Relaxed surfaces of MgAg2Au3 (Cmmm)

Miller indices refer to the conventional cell with roughly a = 4.2 Å, b = 12.6 Å, c = 4.1 Å. A slab's termination, or an adsorbate's site, needn't be the most stable one. Unless it was free, the lattice is the bulk crystal's, which may come from another functional.

A (010) slab (4 Ag, 6 Au and 2 Mg atoms), relaxed in r2SCAN:
12
Lattice="4.0155 0 0 0 4.1541 0 0 0 24.7975" pbc="T T F"
Ag 0 0 7.198
Au 2.008 2.077 7.335
Au 2.008 0 9.288
Mg 0 2.077 9.284
Au 2.008 2.077 11.331
Ag 0 0 11.361
Ag 0 2.077 13.437
Au 2.008 0 13.467
Mg 0 0 15.514
Au 2.008 2.077 15.509
Au 2.008 0 17.463
Ag 0 2.077 17.6

A (131) slab (10 Ag, 15 Au and 5 Mg atoms), relaxed in r2SCAN:
30
Lattice="5.7776 0 0 1.2975 7.5897 0 0 0 23.9256" pbc="T T F"
Au 4.248 0.789 7.235
Ag 1.385 0.856 7.219
Au 2.788 3.412 7.233
Ag 5.684 3.351 7.18
Au 1.259 5.875 7.236
Mg 4.173 5.901 7.213
Mg 1.461 4.285 9.544
Ag 2.945 1.755 9.594
Au 5.841 1.794 9.633
Au 4.356 4.282 9.597
Au 2.855 6.787 9.588
Ag 5.741 6.822 9.64
Au 5.885 5.132 11.928
Ag 0.194 0.12 11.968
Au 3.075 0.163 11.997
Au 1.591 2.647 11.963
Mg 4.48 2.647 11.963
Ag 2.988 5.174 11.958
Au 4.604 1.013 14.329
Au 3.119 3.5 14.292
Ag 6.015 3.54 14.332
Au 1.625 6.098 14.338
Ag 4.517 6.063 14.286
Mg 1.722 1.009 14.382
Au 0.395 1.883 16.692
Ag 3.276 1.944 16.746
Ag 1.798 4.439 16.706
Au 4.712 4.505 16.69
Au 3.221 7.01 16.69
Mg 6.085 6.983 16.712

A (151) slab (12 Ag, 18 Au and 6 Mg atoms), relaxed in r2SCAN:
36
Lattice="5.7776 0 0 -1.6893 9.5365 0 0 0 25.0999" pbc="T T F"
Ag -0.052 2.766 7.311
Au 2.794 2.961 7.395
Au 1.243 5.241 7.848
Mg 4.214 5.241 7.838
Au -0.205 7.584 8.443
Ag 2.713 7.611 8.456
Ag 2.955 0.506 8.911
Au 0.09 0.477 9.026
Mg 1.456 2.957 9.741
Au 4.368 2.888 9.755
Ag -0.041 5.413 10.408
Au 2.862 5.392 10.362
Au 1.37 7.924 11.005
Ag 4.255 7.882 10.978
Au 1.606 0.772 11.589
Mg 4.484 0.767 11.566
Au 0.113 3.186 12.191
Ag 3 3.231 12.236
Ag 1.48 5.712 12.864
Au 4.367 5.757 12.909
Mg -0.004 8.176 13.534
Au 2.874 8.171 13.511
Au 3.11 1.019 14.095
Ag 0.225 1.061 14.122
Ag 4.521 3.53 14.692
Au 1.618 3.551 14.738
Au 0.112 6.055 15.345
Mg 3.024 5.986 15.358
Au -1.387 8.466 16.074
Ag 1.525 8.437 16.189
Ag 1.767 1.332 16.644
Au 4.685 1.359 16.656
Mg 0.267 3.702 17.262
Au 3.238 3.702 17.252
Au 1.686 5.982 17.705
Ag 4.532 6.176 17.789

A (100) slab (10 Ag, 15 Au and 5 Mg atoms), relaxed in r2SCAN:
30
Lattice="4.0155 0 0 0 12.4656 0 0 0 22.7081" pbc="T T F"
Mg 0 0 7.12
Ag 0 4.124 7.167
Ag 0 8.342 7.167
Au 2.008 2.016 7.272
Au 2.008 6.233 7.303
Au 2.008 10.45 7.272
Mg 0 6.233 9.236
Au 2.008 0 9.291
Ag 0 2.085 9.298
Au 2.008 4.173 9.267
Au 2.008 8.293 9.267
Ag 0 10.381 9.298
Mg 0 0 11.354
Au 2.008 2.054 11.354
Ag 0 4.181 11.354
Au 2.008 6.233 11.354
Ag 0 8.284 11.354
Au 2.008 10.412 11.354
Au 2.008 0 13.418
Ag 0 2.085 13.41
Au 2.008 4.173 13.441
Au 2.008 8.293 13.441
Ag 0 10.381 13.41
Mg 0 6.233 13.473
Au 2.008 2.016 15.436
Au 2.008 6.233 15.406
Au 2.008 10.45 15.436
Ag 0 4.124 15.541
Ag 0 8.342 15.541
Mg 0 0 15.588
